Relaxed structures: AgInGa4Te8

The amount of As in AgInGa4Te8 was varied, by putting it in place of one Te atom (site 1 of 4) in cells of 28 and 14 atoms. In each cell the atoms and the lattice relaxed.

AgInGa4Te8 (C2), relaxed in PBEsol (VASP):
{"group": "C2", "cell": {"a": 8.579, "b": 11.79, "c": 8.59, "beta": 90.25}, "sites": [["Ag", "2a", 0, 0.9973, 0], ["Ga", "2a", 0, 0.5109, 0], ["Ga", "2b", 0, 0.9875, 0.5], ["Ga", "4c", 0.2374, 0.7498, 0.2465], ["In", "2b", 0, 0.5022, 0.5], ["Te", "4c", 0.0121, 0.3609, 0.2353], ["Te", "4c", 0.025, 0.8601, 0.7451], ["Te", "4c", 0.232, 0.1387, 0.4815], ["Te", "4c", 0.2472, 0.6376, 0.9842]]}

As substituting for Te (site 1 of 4) in AgInGa4Te8 (C2), 6.25% As, relaxed in r2SCAN (VASP):
28
Lattice="-8.6595 -0.0141 0.008 4.264 -5.8985 8.6101 4.283 5.9695 8.6488" pbc="T T T"
Ga -4.365 -0.056 0.213
In -4.378 -0.145 4.109
Te 2.015 1.617 4.225
Ga -0.041 -0.08 4.311
Te -2.127 1.592 4.431
Te 0.117 -1.607 6.426
Ga -2.114 -2.964 6.533
Ga 2.218 2.978 6.522
Te -4.213 4.334 6.453
Te -4.428 -1.601 6.585
Te -0.095 4.33 6.63
Te 1.955 -4.322 8.515
Te -2.276 1.678 8.535
Ag 4.219 -5.877 8.606
Ag -0.057 0.047 8.61
Ga -4.374 0.14 8.625
Te -2.173 -4.325 8.756
Te 2.172 1.671 8.782
Ga 1.983 -2.948 10.738
Te 4.317 -1.594 10.662
Ga -2.16 3.171 10.72
As 0.043 4.26 10.667
Te -0.236 -1.564 10.845
Te 4.136 4.36 10.866
Te 1.952 1.693 12.84
Ga -0.083 -0.047 12.947
In 4.262 0.073 12.952
Te -2.106 1.691 13.023

As substituting for Te (site 1 of 4) in AgInGa4Te8 (C2), 6.25% As, relaxed in PBEsol (VASP):
28
Lattice="-8.4981 -0.0267 0.0158 4.1679 -5.8418 8.4368 4.2039 5.9379 8.4837" pbc="T T T"
Ga -4.268 -0.069 0.203
In -4.291 -0.148 4.032
Te 1.98 1.65 4.08
Ga -0.043 -0.065 4.23
Te -2.097 1.618 4.416
Te 0.181 -1.619 6.322
Ga -2.076 -2.939 6.413
Ga 2.185 2.964 6.399
Te -4.058 4.267 6.357
Te -4.416 -1.627 6.465
Te -0.153 4.267 6.5
Te 1.926 -4.26 8.279
Te -2.229 1.687 8.311
Ag 4.138 -5.83 8.429
Ag -0.063 0.047 8.446
Ga -4.313 0.134 8.466
Te -2.158 -4.268 8.655
Te 2.094 1.697 8.683
Ga 1.92 -2.915 10.522
Te 4.28 -1.611 10.451
Ga -2.13 3.16 10.513
As 0.108 4.19 10.464
Te -0.32 -1.564 10.628
Te 3.983 4.316 10.647
Te 1.898 1.745 12.527
Ga -0.093 -0.022 12.704
In 4.165 0.094 12.691
Te -2.086 1.727 12.839

As substituting for Te (site 1 of 4) in AgInGa4Te8 (C2), 12.5% As, relaxed in r2SCAN (VASP):
14
Lattice="4.2855 -5.9426 -0.0256 4.2826 5.941 0.0138 -0.0596 0.0292 8.5194" pbc="T T T"
Ga 4.267 -0.041 0.185
Te 2.193 1.608 0.167
As 4.385 -1.695 1.986
Ga 2.201 -2.816 2.054
Te 4.112 4.321 2.202
In 4.247 -0.115 4.058
Te 2.001 1.656 4.134
Ga 8.508 -0.022 4.237
Te 6.46 1.648 4.35
Te 4.423 4.339 6.345
Te 4.168 -1.591 6.499
Ga 2.175 2.993 6.452
Te 6.236 1.645 8.421
Ag 8.465 0.05 8.497

As substituting for Te (site 1 of 4) in AgInGa4Te8 (C2), 12.5% As, relaxed in PBEsol (VASP):
14
Lattice="4.1797 -5.9135 -0.0188 4.189 5.9206 0.0104 -0.0551 0.0222 8.362" pbc="T T T"
Ga 4.178 -0.047 0.19
Te 2.126 1.629 0.221
Ga 2.146 -2.803 2.026
As 4.365 -1.73 1.955
Te 3.943 4.28 2.142
In 4.154 -0.112 3.983
Te 1.956 1.682 3.984
Ga 8.303 -0.012 4.16
Te 6.298 1.687 4.341
Te 4.397 4.305 6.24
Ga 2.137 2.975 6.324
Te 4.003 -1.617 6.382
Te 6.108 1.667 8.205
Ag 8.273 0.045 8.347
